Relaxed structures: BeZnTe2

A uniaxial stress strained BeZnTe2 along [001]. Positive strain is tensile. The atoms and the rest of the lattice relaxed, so that the only stress is the imposed one.

BeZnTe2 (P-4m2), relaxed in WC (GPAW):
{"group": "P-4m2", "cell": {"a": 4.116, "c": 5.866}, "sites": [["Be", "1c", 0.5, 0.5, 0.5], ["Te", "2g", 0, 0.5, 0.2705], ["Zn", "1a", 0, 0, 0]]}

BeZnTe2 (P-4m2), -0.75% uniaxial strain along [001], relaxed in r2SCAN (VASP):
{"group": "P-4m2", "cell": {"a": 4.163, "c": 5.882}, "sites": [["Be", "1c", 0.5, 0.5, 0.5], ["Te", "2g", 0, 0.5, 0.2703], ["Zn", "1a", 0, 0, 0]]}

BeZnTe2 (P-4m2), -0.75% uniaxial strain along [001], relaxed in PBEsol (Quantum ESPRESSO):
{"group": "P-4m2", "cell": {"a": 4.128, "c": 5.834}, "sites": [["Be", "1c", 0.5, 0.5, 0.5], ["Te", "2g", 0, 0.5, 0.2717], ["Zn", "1a", 0, 0, 0]]}

BeZnTe2 (P-4m2), -0.75% uniaxial strain along [001], relaxed in WC (GPAW):
{"group": "P-4m2", "cell": {"a": 4.126, "c": 5.822}, "sites": [["Be", "1c", 0.5, 0.5, 0.5], ["Te", "2g", 0, 0.5, 0.2706], ["Zn", "1a", 0, 0, 0]]}

BeZnTe2 (P-4m2), +0.75% uniaxial strain along [001], relaxed in r2SCAN (VASP):
{"group": "P-4m2", "cell": {"a": 4.142, "c": 5.971}, "sites": [["Be", "1c", 0.5, 0.5, 0.5], ["Te", "2g", 0, 0.5, 0.2702], ["Zn", "1a", 0, 0, 0]]}

BeZnTe2 (P-4m2), +0.75% uniaxial strain along [001], relaxed in PBEsol (Quantum ESPRESSO):
{"group": "P-4m2", "cell": {"a": 4.107, "c": 5.922}, "sites": [["Be", "1c", 0.5, 0.5, 0.5], ["Te", "2g", 0, 0.5, 0.2715], ["Zn", "1a", 0, 0, 0]]}

BeZnTe2 (P-4m2), +0.75% uniaxial strain along [001], relaxed in WC (GPAW):
{"group": "P-4m2", "cell": {"a": 4.106, "c": 5.91}, "sites": [["Be", "1c", 0.5, 0.5, 0.5], ["Te", "2g", 0, 0.5, 0.2704], ["Zn", "1a", 0, 0, 0]]}

BeZnTe2 (P-4m2), +1.5% uniaxial strain along [001], relaxed in r2SCAN (VASP):
{"group": "P-4m2", "cell": {"a": 4.132, "c": 6.015}, "sites": [["Be", "1c", 0.5, 0.5, 0.5], ["Te", "2g", 0, 0.5, 0.2701], ["Zn", "1a", 0, 0, 0]]}

BeZnTe2 (P-4m2), +1.5% uniaxial strain along [001], relaxed in PBEsol (Quantum ESPRESSO):
{"group": "P-4m2", "cell": {"a": 4.098, "c": 5.966}, "sites": [["Be", "1c", 0.5, 0.5, 0.5], ["Te", "2g", 0, 0.5, 0.2714], ["Zn", "1a", 0, 0, 0]]}

BeZnTe2 (P-4m2), +1.5% uniaxial strain along [001], relaxed in WC (GPAW):
{"group": "P-4m2", "cell": {"a": 4.096, "c": 5.954}, "sites": [["Be", "1c", 0.5, 0.5, 0.5], ["Te", "2g", 0, 0.5, 0.2704], ["Zn", "1a", 0, 0, 0]]}

BeZnTe2 (P-4m2), +1.5% uniaxial strain along [001], other dimensions held, relaxed in r2SCAN (VASP):
{"group": "P-4m2", "cell": {"a": 4.152, "c": 6.015}, "sites": [["Be", "1c", 0.5, 0.5, 0.5], ["Te", "2g", 0, 0.5, 0.27], ["Zn", "1a", 0, 0, 0]]}

BeZnTe2 (P-4m2), +1.5% uniaxial strain along [001], other dimensions held, relaxed in PBEsol (Quantum ESPRESSO):
{"group": "P-4m2", "cell": {"a": 4.118, "c": 5.966}, "sites": [["Be", "1c", 0.5, 0.5, 0.5], ["Te", "2g", 0, 0.5, 0.2713], ["Zn", "1a", 0, 0, 0]]}

BeZnTe2 (P-4m2), +1.5% uniaxial strain along [001], other dimensions held, relaxed in WC (GPAW):
{"group": "P-4m2", "cell": {"a": 4.116, "c": 5.954}, "sites": [["Be", "1c", 0.5, 0.5, 0.5], ["Te", "2g", 0, 0.5, 0.2702], ["Zn", "1a", 0, 0, 0]]}
